Relaxed structures: InAs/Al0.625Ga0.375As0.1875Sb0.8125 on InP(001)

Each layer is strained to the substrate's lattice, and an alloy is one quasirandom cell.

Bulk Al0.625Ga0.375As0.1875Sb0.8125, strained in its (001) plane (10 Al, 3 As, 6 Ga and 13 Sb atoms), relaxed in r2SCAN+rVV10:
32
Lattice="8.3226 0 0 0 8.3226 0 0 0 12.4147" pbc="T T T"
Al 4.131 4.271 0.646
Al 0.019 4.155 0.745
Al 4.054 8.235 0.763
Al 0.118 0 0.863
Sb 2.103 4.169 2.31
Sb 6.212 4.177 2.29
As 2.11 8.317 2.309
Sb 6.223 8.306 2.285
Ga 2.102 1.997 3.79
Al 2.085 6.345 3.794
Al 6.231 2.064 3.879
Al 6.245 6.257 3.909
Sb 0.042 2.04 5.438
Sb 4.128 2.035 5.439
Sb 0.042 6.279 5.446
Sb 4.126 6.277 5.446
Ga 0.02 4.17 6.979
Ga 4.148 4.153 6.953
Al 0.116 8.307 7.114
Al 4.053 8.319 7.095
Sb 2.1 4.17 8.547
Sb 6.227 4.181 8.552
As 2.099 8.295 8.586
Sb 6.231 8.306 8.565
Ga 2.088 1.992 9.997
Ga 6.24 2.07 10.101
Ga 2.154 6.313 10.084
Al 6.124 6.262 10.204
Sb 0.039 2.041 11.616
Sb 4.127 2.056 11.622
Sb 0.029 6.278 11.632
As 4.104 6.289 11.633

A superlattice of the two layers (17 Al, 28 As, 7 Ga, 24 In and 20 Sb atoms), relaxed in r2SCAN:
96
Lattice="8.3226 0 0 0 8.3226 0 0 0 37.5445" pbc="T T T"
In 8.319 0.022 0.813
In 0.034 4.14 0.775
In 4.129 4.157 0.803
In 4.167 8.322 0.843
As 6.251 4.155 2.337
As 2.073 0.006 2.394
As 6.252 0.008 2.399
As 2.073 4.156 2.399
In 6.25 6.225 3.945
In 2.08 2.079 3.977
In 6.245 2.099 3.959
In 2.076 6.245 3.966
As 4.167 2.085 5.54
As 8.319 2.085 5.544
As 4.169 6.239 5.527
As 8.319 6.239 5.539
In 8.322 0 7.115
In 0.001 4.163 7.12
In 4.163 4.166 7.114
In 4.166 8.32 7.109
As 2.084 0 8.69
As 6.242 0 8.69
As 2.084 4.163 8.691
As 6.242 4.163 8.69
In 2.083 2.084 10.268
In 6.242 2.081 10.262
In 2.081 6.24 10.269
In 6.243 6.243 10.264
As 4.166 2.086 11.843
As 8.32 2.087 11.839
As 4.166 6.237 11.842
As 8.32 6.237 11.843
In 0.001 0.002 13.407
In 4.181 4.162 13.428
In 8.306 4.161 13.428
In 4.161 8.321 13.408
As 2.082 0 14.979
As 2.083 4.161 14.976
As 6.243 4.162 15.038
As 6.242 8.32 14.98
In 2.085 2.084 16.546
In 2.081 6.238 16.546
In 6.24 2.049 16.586
In 6.243 6.272 16.592
As 0.02 2.057 18.155
As 4.143 2.061 18.164
As 0.023 6.261 18.167
As 4.14 6.264 18.169
Al 0.102 0.004 19.537
Al 4.062 0.007 19.547
Al 4.165 4.157 19.468
Al 8.32 4.154 19.457
As 2.077 0.013 21.025
Sb 6.248 0.003 21.025
Sb 2.076 4.154 21.04
Sb 6.248 4.157 21.075
Ga 2.069 1.994 22.53
Al 2.079 6.351 22.496
Al 6.258 2.051 22.648
Al 6.247 6.27 22.637
Sb 0.046 2.039 24.212
Sb 4.118 2.032 24.157
Sb 0.048 6.286 24.167
Sb 4.118 6.282 24.156
Ga 0.02 4.186 25.713
Ga 4.145 4.155 25.665
Al 4.048 8.317 25.813
Al 0.118 8.296 25.853
Sb 2.104 4.172 27.271
Sb 6.221 4.186 27.272
As 2.102 8.29 27.31
Sb 6.224 8.3 27.287
Ga 2.088 1.988 28.716
Ga 6.238 2.071 28.815
Ga 2.153 6.312 28.803
Al 6.12 6.261 28.927
Sb 0.038 2.038 30.333
Sb 4.125 2.055 30.34
Sb 0.029 6.279 30.35
As 4.099 6.293 30.347
Al 4.117 4.277 31.765
Al 0.033 4.155 31.871
Al 4.059 8.232 31.891
Al 0.112 -0.001 31.997
Sb 6.207 4.184 33.376
As 2.113 8.308 33.433
Sb 6.218 8.298 33.422
Sb 2.108 4.176 33.453
Ga 2.119 1.982 34.915
Al 2.086 6.358 34.944
Al 6.213 2.09 34.971
Al 6.243 6.23 35.029
Sb 0.024 2.061 36.488
Sb 4.145 2.057 36.556
Sb 0.028 6.262 36.558
Sb 4.138 6.26 36.566
